Relaxed structures from a DFT study of SiMe2(NMe2)2 adsorbed on amorphous SiO2 with 4.1 F per nm²

They can include metastable forms and reference structures, such as a clean host or a free molecule. Learned potentials proposed many of the starting structures, and made any amorphous part.

A slab (C6F6H24N2O54Si30), relaxed in r2SCAN+rVV10 with the first 34 atoms held:
122
Lattice="12.0481 0 0 -0.1842 12.0409 0 0 0 31" pbc="T T F"
H 6.495 8.504 5
H 1.397 2.37 5.221
H 5.891 4.253 5.189
H 11.44 11.547 5.236
O 0.269 11.591 5.618
O 0.771 2.226 5.933
O 8.161 3.645 6.092
H 10.633 4.226 6.212
Si 6.606 3.958 6.436
Si 6.571 8.685 6.449
Si 0.771 0.764 6.654
O 7.192 10.182 6.744
H 2.94 4.14 6.884
Si 9.444 3.98 7.027
O 5.941 2.668 7.147
O 7.549 7.546 7.092
O 5.076 8.57 7.086
O 2.237 0.405 7.21
O 6.488 5.182 7.481
O 9.145 0.083 7.704
O 11.695 0.874 7.784
O 9.067 5.368 7.81
O 3.884 10.753 7.875
O 9.703 2.679 7.951
Si 7.654 6.183 7.968
Si 7.948 10.878 8
Si 3.326 0.06 8.346
Si 10.2 1.178 8.301
Si 4.285 9.267 8.312
O 8.806 9.659 8.647
O 2.967 8.441 8.835
O 6.863 11.426 9.101
O 5.329 9.28 9.562
O 2.308 11.819 9.685
Si 3.015 4.298 8.327
O 3.024 5.893 8.462
O 4.472 1.162 8.66
Si 5.359 2.515 8.66
O 4.38 3.744 8.991
O 1.799 3.593 9.136
O 7.308 6.456 9.521
Si 2.848 7.021 9.573
O 6.543 2.626 9.774
O 10.354 1.104 9.903
Si 9.181 9.481 10.223
O 1.404 6.778 10.274
O 10.66 10.023 10.501
O 11.745 3.285 10.561
O 4.124 7.041 10.588
Si 1.315 3.317 10.661
O 9.003 7.965 10.74
Si 7.103 11.501 10.709
O 9.055 3.189 10.752
Si 10.466 2.373 10.915
Si 4.968 8.402 10.922
O 7.964 0.875 11.046
Si 7.62 2.45 10.967
Si 7.658 7.085 10.959
Si 2.001 0.291 11.132
O 8.143 10.351 11.1
O 1.972 1.922 11.196
O 0.317 11.816 11.354
O 6.402 7.956 11.523
O 1.742 4.575 11.618
Si 1.207 6.111 11.748
O 5.851 11.373 11.734
Si 11.403 10.615 11.807
O 4.002 9.271 11.88
O 7.969 5.934 12.042
O 2.746 11.624 12.258
O 10.719 1.84 12.409
O 11.745 6.073 12.367
O 0.21 9.363 12.363
O 7.099 2.823 12.458
H 4.409 5.306 12.645
O 1.938 7.221 12.692
O 10.348 11.267 12.869
Si 3.357 10.291 12.963
H 4.1 3.627 13.108
Si 1.141 8.486 13.359
Si 5.892 11.405 13.377
Si 10.247 0.717 13.458
C 4.432 4.598 13.483
Si 8.555 5.702 13.514
F 9.195 4.262 13.578
O 8.72 1.062 13.832
Si 7.362 1.941 13.805
H 5.476 4.494 13.804
O 6.17 0.865 13.93
H 2.389 2.11 13.902
Si 11.315 6.487 13.89
O 9.724 6.748 13.893
O 2.269 9.512 13.884
F 7.115 10.547 13.867
O 4.541 10.761 13.945
H 1.055 3.254 14.105
H 3.975 7.079 14.207
O 0.098 7.787 14.398
C 1.821 2.686 14.636
N 3.57 5.053 14.562
F 7.42 5.813 14.582
F 11.097 0.848 14.772
F 11.627 5.288 14.857
F 7.324 2.902 15.037
C 3.968 6.365 15.04
H 1.306 1.979 15.289
H 4.976 6.377 15.48
Si 2.922 3.833 15.613
H 3.421 0.954 15.827
H 3.265 6.734 15.789
N 4.196 2.855 16.273
H 5.021 0.951 16.568
C 4.042 1.446 16.575
H 1.301 5.471 16.597
H 5.277 4.545 16.898
C 1.987 4.712 16.972
H 6.085 3.007 17.186
C 5.112 3.507 17.194
H 1.398 3.985 17.537
H 3.594 1.265 17.566
H 2.67 5.192 17.678
H 4.743 3.504 18.232

A slab (C6F6H24N2O54Si30), relaxed in r2SCAN+rVV10 with the first 34 atoms held:
122
Lattice="12.0481 0 0 -0.1842 12.0409 0 0 0 31" pbc="T T F"
H 6.495 8.504 5
H 1.397 2.37 5.221
H 5.891 4.253 5.189
H 11.44 11.547 5.236
O 0.269 11.591 5.618
O 0.771 2.226 5.933
O 8.161 3.645 6.092
H 10.633 4.226 6.212
Si 6.606 3.958 6.436
Si 6.571 8.685 6.449
Si 0.771 0.764 6.654
O 7.192 10.182 6.744
H 2.94 4.14 6.884
Si 9.444 3.98 7.027
O 5.941 2.668 7.147
O 7.549 7.546 7.092
O 5.076 8.57 7.086
O 2.237 0.405 7.21
O 6.488 5.182 7.481
O 9.145 0.083 7.704
O 11.695 0.874 7.784
O 9.067 5.368 7.81
O 3.884 10.753 7.875
O 9.703 2.679 7.951
Si 7.654 6.183 7.968
Si 7.948 10.878 8
Si 3.326 0.06 8.346
Si 10.2 1.178 8.301
Si 4.285 9.267 8.312
O 8.806 9.659 8.647
O 2.967 8.441 8.835
O 6.863 11.426 9.101
O 5.329 9.28 9.562
O 2.308 11.819 9.685
Si 3.011 4.295 8.329
O 3.002 5.89 8.477
O 4.471 1.163 8.66
Si 5.359 2.516 8.661
O 4.381 3.747 8.988
O 1.799 3.578 9.131
O 7.306 6.456 9.519
Si 2.838 7.027 9.581
O 6.539 2.624 9.781
O 10.355 1.1 9.902
Si 9.182 9.48 10.223
O 1.389 6.806 10.285
O 10.662 10.021 10.501
O 11.742 3.283 10.559
O 4.116 7.041 10.594
O 9.056 3.188 10.745
Si 1.311 3.315 10.657
O 9.003 7.964 10.737
Si 7.104 11.499 10.709
Si 10.464 2.369 10.914
Si 4.967 8.4 10.922
O 7.965 0.872 11.047
Si 7.623 2.448 10.97
Si 7.66 7.083 10.957
Si 2.002 0.292 11.133
O 8.144 10.349 11.1
O 1.967 1.924 11.201
O 0.32 11.811 11.357
O 6.401 7.952 11.522
O 1.728 4.589 11.6
Si 1.186 6.12 11.75
O 5.851 11.37 11.733
Si 11.409 10.607 11.807
O 4.002 9.271 11.88
O 7.98 5.93 12.034
O 2.749 11.627 12.259
O 10.716 1.835 12.407
O 11.733 6.073 12.387
O 0.217 9.35 12.354
O 7.125 2.817 12.468
O 1.936 7.204 12.714
H 3.952 4.822 12.899
O 10.357 11.258 12.873
Si 3.357 10.292 12.962
H 4.447 3.138 13.053
Si 1.14 8.48 13.365
Si 5.894 11.398 13.377
Si 10.261 0.71 13.461
Si 8.545 5.702 13.514
C 4.327 4.076 13.604
F 9.19 4.264 13.591
Si 7.379 1.93 13.812
O 6.182 0.857 13.931
O 8.735 1.05 13.85
H 1.08 3.402 13.851
H 5.319 4.395 13.931
Si 11.302 6.491 13.913
O 9.707 6.75 13.907
O 2.265 9.515 13.88
F 7.114 10.534 13.864
O 4.54 10.761 13.945
H 1.953 1.888 14.077
O 0.086 7.799 14.405
H 4.14 6.511 14.547
C 1.682 2.831 14.559
F 7.382 5.803 14.553
F 11.124 0.845 14.765
F 11.601 5.303 14.894
F 7.316 2.886 15.049
Si 3.199 3.796 15.07
H 1.043 2.59 15.411
C 3.598 6.543 15.492
H 2.979 7.449 15.497
N 2.768 5.367 15.659
H 3.083 1.028 15.879
N 3.95 2.886 16.328
H 4.333 6.666 16.304
H 4.764 0.936 16.416
C 3.812 1.467 16.56
C 1.974 5.442 16.873
H 1.32 6.322 16.85
H 1.341 4.56 16.973
H 5.035 4.561 16.975
H 5.898 3.03 17.144
C 4.911 3.504 17.217
H 3.476 1.263 17.587
H 2.601 5.515 17.775
H 4.586 3.435 18.265

A slab (C6F6H24N2O54Si30), relaxed in r2SCAN+rVV10 with the first 34 atoms held:
122
Lattice="12.0481 0 0 -0.1842 12.0409 0 0 0 31" pbc="T T F"
H 6.495 8.504 5
H 1.397 2.37 5.221
H 5.891 4.253 5.189
H 11.44 11.547 5.236
O 0.269 11.591 5.618
O 0.771 2.226 5.933
O 8.161 3.645 6.092
H 10.633 4.226 6.212
Si 6.606 3.958 6.436
Si 6.571 8.685 6.449
Si 0.771 0.764 6.654
O 7.192 10.182 6.744
H 2.94 4.14 6.884
Si 9.444 3.98 7.027
O 5.941 2.668 7.147
O 7.549 7.546 7.092
O 5.076 8.57 7.086
O 2.237 0.405 7.21
O 6.488 5.182 7.481
O 9.145 0.083 7.704
O 11.695 0.874 7.784
O 9.067 5.368 7.81
O 3.884 10.753 7.875
O 9.703 2.679 7.951
Si 7.654 6.183 7.968
Si 7.948 10.878 8
Si 3.326 0.06 8.346
Si 10.2 1.178 8.301
Si 4.285 9.267 8.312
O 8.806 9.659 8.647
O 2.967 8.441 8.835
O 6.863 11.426 9.101
O 5.329 9.28 9.562
O 2.308 11.819 9.685
Si 3.013 4.296 8.327
O 3.006 5.889 8.474
O 4.471 1.163 8.659
Si 5.359 2.515 8.662
O 4.382 3.747 8.989
O 1.8 3.576 9.127
O 7.306 6.459 9.517
Si 2.842 7.025 9.579
O 6.534 2.619 9.788
O 10.348 1.101 9.902
Si 9.181 9.48 10.222
O 1.395 6.803 10.281
O 11.733 3.29 10.538
O 10.658 10.028 10.499
Si 1.303 3.315 10.648
O 4.122 7.038 10.59
O 9.006 7.963 10.737
Si 7.101 11.495 10.71
O 9.043 3.184 10.756
Si 10.459 2.375 10.907
Si 4.969 8.398 10.923
Si 7.612 2.442 10.982
Si 7.663 7.082 10.955
Si 2.002 0.292 11.133
O 7.96 0.868 11.056
O 8.143 10.346 11.1
O 1.955 1.924 11.202
O 0.32 11.811 11.352
O 6.405 7.95 11.522
O 1.72 4.583 11.598
Si 1.183 6.117 11.743
O 5.852 11.36 11.737
Si 11.407 10.611 11.805
O 4.001 9.266 11.88
O 7.986 5.919 12.021
O 0.21 9.35 12.346
O 2.749 11.623 12.256
O 10.734 1.843 12.396
O 11.723 6.08 12.364
O 7.104 2.804 12.482
O 1.924 7.201 12.713
H 3.876 3.914 12.826
O 10.364 11.267 12.877
Si 3.355 10.287 12.961
Si 1.129 8.482 13.36
Si 5.903 11.371 13.38
Si 10.285 0.725 13.459
F 9.217 4.23 13.546
Si 8.555 5.662 13.495
Si 7.389 1.918 13.825
H 1.628 3.173 13.76
O 8.764 1.066 13.858
C 4.224 3.874 13.865
Si 11.302 6.482 13.896
O 9.705 6.715 13.913
O 2.256 9.513 13.874
F 7.114 10.486 13.853
O 4.539 10.752 13.945
O 6.219 0.819 13.954
H 4.599 2.853 14.042
H 5.056 4.57 13.981
H 3.741 6.813 14.322
O 0.072 7.796 14.394
F 7.391 5.724 14.531
H 5.346 7.517 14.589
F 11.177 0.878 14.742
C 2.094 3.214 14.751
N 3.15 4.214 14.784
F 11.647 5.29 14.858
H 2.472 2.202 14.973
F 7.317 2.872 15.063
C 4.425 7.181 15.088
H 1.309 3.45 15.468
H 3.973 8.066 15.563
N 4.722 6.131 16.039
Si 3.58 4.874 16.338
H 1.517 6.244 16.528
H 6.573 6.943 16.592
H 5.362 3.295 17.05
C 5.656 6.566 17.057
C 2.018 5.501 17.152
C 4.387 3.598 17.44
H 1.293 4.719 17.385
H 3.755 2.706 17.481
H 5.932 5.738 17.709
H 5.249 7.376 17.684
H 2.283 5.987 18.096
H 4.522 3.941 18.468
